Relaxed structures: Y2Pd4GaSn3

In Y2Pd4GaSn3, one Pd atom in 12 (site 2 of 3) was replaced by Cu or Pt. All runs used one cell of 30 atoms, in which the atoms and the lattice relaxed.

Y2Pd4GaSn3 (C222), relaxed in r2SCAN:
{"group": "C222", "cell": {"a": 6.156, "b": 6.191, "c": 10.895}, "sites": [["Ga", "2c", 0, 0.5, 0.5], ["Pd", "2a", 0, 0, 0], ["Pd", "2b", 0, 0.5, 0], ["Pd", "4k", 0.25, 0.25, 0.3708], ["Sn", "2d", 0, 0, 0.5], ["Sn", "4k", 0.25, 0.25, 0.1359], ["Y", "4k", 0.25, 0.25, 0.7451]]}

Y2Pd4GaSn3 (C222), relaxed in PBEsol:
{"group": "C222", "cell": {"a": 6.083, "b": 6.128, "c": 10.895}, "sites": [["Ga", "2c", 0, 0.5, 0.5], ["Pd", "2a", 0, 0, 0], ["Pd", "2b", 0, 0.5, 0], ["Pd", "4k", 0.25, 0.25, 0.3699], ["Sn", "2d", 0, 0, 0.5], ["Sn", "4k", 0.25, 0.25, 0.1368], ["Y", "4k", 0.25, 0.25, 0.7447]]}

Y2Pd4GaSn3 (C222), relaxed in HSEsol:
{"group": "C222", "cell": {"a": 6.11, "b": 6.149, "c": 10.737}, "sites": [["Ga", "2c", 0, 0.5, 0.5], ["Pd", "2a", 0, 0, 0], ["Pd", "2b", 0, 0.5, 0], ["Pd", "4k", 0.25, 0.25, 0.3713], ["Sn", "2d", 0, 0, 0.5], ["Sn", "4k", 0.25, 0.25, 0.1353], ["Y", "4k", 0.25, 0.25, 0.7463]]}

Y2Pd4GaSn3 (C222), relaxed in HSE06:
{"group": "C222", "cell": {"a": 6.204, "b": 6.224, "c": 10.762}, "sites": [["Ga", "2c", 0, 0.5, 0.5], ["Pd", "2a", 0, 0, 0], ["Pd", "2b", 0, 0.5, 0], ["Pd", "4k", 0.25, 0.25, 0.6281], ["Sn", "2d", 0, 0, 0.5], ["Sn", "4k", 0.25, 0.25, 0.8658], ["Y", "4k", 0.25, 0.25, 0.2522]]}

Cu substituting for Pd (site 2 of 3) in Y2Pd4GaSn3 (C222), 1 in 12, relaxed in r2SCAN:
{"group": "C222", "cell": {"a": 6.186, "b": 18.486, "c": 10.849}, "sites": [["Cu", "2b", 0, 0.5, 0], ["Ga", "2c", 0, 0.5, 0.5], ["Ga", "4h", 0, 0.1671, 0.5], ["Pd", "2a", 0, 0, 0], ["Pd", "4g", 0, 0.1644, 0], ["Pd", "4g", 0, 0.333, 0], ["Pd", "4k", 0.25, 0.25, 0.6301], ["Pd", "8l", 0.2496, 0.0837, 0.3711], ["Sn", "2d", 0, 0, 0.5], ["Sn", "4h", 0, 0.333, 0.5], ["Sn", "4k", 0.25, 0.25, 0.8658], ["Sn", "8l", 0.2437, 0.4187, 0.1349], ["Y", "4k", 0.25, 0.25, 0.2512], ["Y", "8l", 0.2473, 0.0833, 0.7474]]}

Cu substituting for Pd (site 2 of 3) in Y2Pd4GaSn3 (C222), 1 in 12, relaxed in PBEsol:
{"group": "C222", "cell": {"a": 6.116, "b": 18.315, "c": 10.835}, "sites": [["Cu", "2b", 0, 0.5, 0], ["Ga", "2c", 0, 0.5, 0.5], ["Ga", "4h", 0, 0.167, 0.5], ["Pd", "2a", 0, 0, 0], ["Pd", "4g", 0, 0.1643, 0], ["Pd", "4g", 0, 0.3325, 0], ["Pd", "4k", 0.25, 0.25, 0.6305], ["Pd", "8l", 0.2495, 0.0836, 0.37], ["Sn", "2d", 0, 0, 0.5], ["Sn", "4h", 0, 0.3332, 0.5], ["Sn", "4k", 0.25, 0.25, 0.8647], ["Sn", "8l", 0.2427, 0.4188, 0.1353], ["Y", "4k", 0.25, 0.25, 0.2516], ["Y", "8l", 0.2465, 0.0833, 0.747]]}

Cu substituting for Pd (site 2 of 3) in Y2Pd4GaSn3 (C222), 1 in 12, relaxed in HSEsol:
{"group": "C222", "cell": {"a": 6.152, "b": 18.338, "c": 10.688}, "sites": [["Cu", "2b", 0, 0.5, 0], ["Ga", "2c", 0, 0.5, 0.5], ["Ga", "4h", 0, 0.1675, 0.5], ["Pd", "2a", 0, 0, 0], ["Pd", "4g", 0, 0.164, 0], ["Pd", "4g", 0, 0.3337, 0], ["Pd", "4k", 0.25, 0.25, 0.6308], ["Pd", "8l", 0.2497, 0.0839, 0.3725], ["Sn", "2d", 0, 0, 0.5], ["Sn", "4h", 0, 0.3324, 0.5], ["Sn", "4k", 0.25, 0.25, 0.8679], ["Sn", "8l", 0.2447, 0.4187, 0.1353], ["Y", "4k", 0.25, 0.25, 0.2488], ["Y", "8l", 0.2478, 0.0835, 0.7476]]}

Cu substituting for Pd (site 2 of 3) in Y2Pd4GaSn3 (C222), 1 in 12, relaxed in HSE06:
{"group": "C222", "cell": {"a": 6.226, "b": 18.532, "c": 10.761}, "sites": [["Cu", "2b", 0, 0.5, 0], ["Ga", "2c", 0, 0.5, 0.5], ["Ga", "4h", 0, 0.1677, 0.5], ["Pd", "2a", 0, 0, 0], ["Pd", "4g", 0, 0.1639, 0], ["Pd", "4g", 0, 0.3344, 0], ["Pd", "4k", 0.25, 0.25, 0.6315], ["Pd", "8l", 0.2497, 0.0841, 0.3732], ["Sn", "2d", 0, 0, 0.5], ["Sn", "4h", 0, 0.332, 0.5], ["Sn", "4k", 0.25, 0.25, 0.8692], ["Sn", "8l", 0.2459, 0.4186, 0.1355], ["Y", "4k", 0.25, 0.25, 0.2473], ["Y", "8l", 0.2484, 0.0835, 0.7485]]}

Pt substituting for Pd (site 2 of 3) in Y2Pd4GaSn3 (C222), 1 in 12, relaxed in r2SCAN:
{"group": "C222", "cell": {"a": 6.16, "b": 18.611, "c": 10.87}, "sites": [["Ga", "2c", 0, 0.5, 0.5], ["Ga", "4h", 0, 0.1652, 0.5], ["Pd", "2a", 0, 0, 0], ["Pd", "4g", 0, 0.1696, 0], ["Pd", "4g", 0, 0.3319, 0], ["Pd", "4k", 0.25, 0.25, 0.6247], ["Pd", "8l", 0.2498, 0.4176, 0.3691], ["Pt", "2b", 0, 0.5, 0], ["Sn", "2d", 0, 0, 0.5], ["Sn", "4h", 0, 0.3352, 0.5], ["Sn", "4k", 0.25, 0.25, 0.8598], ["Sn", "8l", 0.2479, 0.0848, 0.134], ["Y", "4k", 0.25, 0.25, 0.2586], ["Y", "8l", 0.2476, 0.418, 0.7491]]}

Pt substituting for Pd (site 2 of 3) in Y2Pd4GaSn3 (C222), 1 in 12, relaxed in PBEsol:
{"group": "C222", "cell": {"a": 6.092, "b": 18.408, "c": 10.871}, "sites": [["Ga", "2c", 0, 0.5, 0.5], ["Ga", "4h", 0, 0.1653, 0.5], ["Pd", "2a", 0, 0, 0], ["Pd", "4g", 0, 0.1698, 0], ["Pd", "4g", 0, 0.3322, 0], ["Pd", "4k", 0.25, 0.25, 0.6258], ["Pd", "8l", 0.2498, 0.4175, 0.3684], ["Pt", "2b", 0, 0.5, 0], ["Sn", "2d", 0, 0, 0.5], ["Sn", "4h", 0, 0.3351, 0.5], ["Sn", "4k", 0.25, 0.25, 0.8591], ["Sn", "8l", 0.2469, 0.0848, 0.1351], ["Y", "4k", 0.25, 0.25, 0.2592], ["Y", "8l", 0.2473, 0.4179, 0.7486]]}

Pt substituting for Pd (site 2 of 3) in Y2Pd4GaSn3 (C222), 1 in 12, relaxed in HSEsol:
{"group": "C222", "cell": {"a": 6.105, "b": 18.462, "c": 10.737}, "sites": [["Ga", "2c", 0, 0.5, 0.5], ["Ga", "4h", 0, 0.1651, 0.5], ["Pd", "2a", 0, 0, 0], ["Pd", "4g", 0, 0.1701, 0], ["Pd", "4g", 0, 0.3323, 0], ["Pd", "4k", 0.25, 0.25, 0.6241], ["Pd", "8l", 0.2499, 0.4176, 0.3693], ["Pt", "2b", 0, 0.5, 0], ["Sn", "2d", 0, 0, 0.5], ["Sn", "4h", 0, 0.3353, 0.5], ["Sn", "4k", 0.25, 0.25, 0.8599], ["Sn", "8l", 0.2471, 0.0849, 0.1336], ["Y", "4k", 0.25, 0.25, 0.2578], ["Y", "8l", 0.2473, 0.418, 0.7498]]}

Pt substituting for Pd (site 2 of 3) in Y2Pd4GaSn3 (C222), 1 in 12, relaxed in HSE06:
{"group": "C222", "cell": {"a": 6.183, "b": 18.662, "c": 10.794}, "sites": [["Ga", "2c", 0, 0.5, 0.5], ["Ga", "4h", 0, 0.1651, 0.5], ["Pd", "2a", 0, 0, 0], ["Pd", "4g", 0, 0.1697, 0], ["Pd", "4g", 0, 0.3321, 0], ["Pd", "4k", 0.25, 0.25, 0.6238], ["Pd", "8l", 0.2498, 0.4176, 0.3695], ["Pt", "2b", 0, 0.5, 0], ["Sn", "2d", 0, 0, 0.5], ["Sn", "4h", 0, 0.3353, 0.5], ["Sn", "4k", 0.25, 0.25, 0.8605], ["Sn", "8l", 0.2478, 0.0848, 0.1329], ["Y", "4k", 0.25, 0.25, 0.2563], ["Y", "8l", 0.2475, 0.418, 0.7509]]}
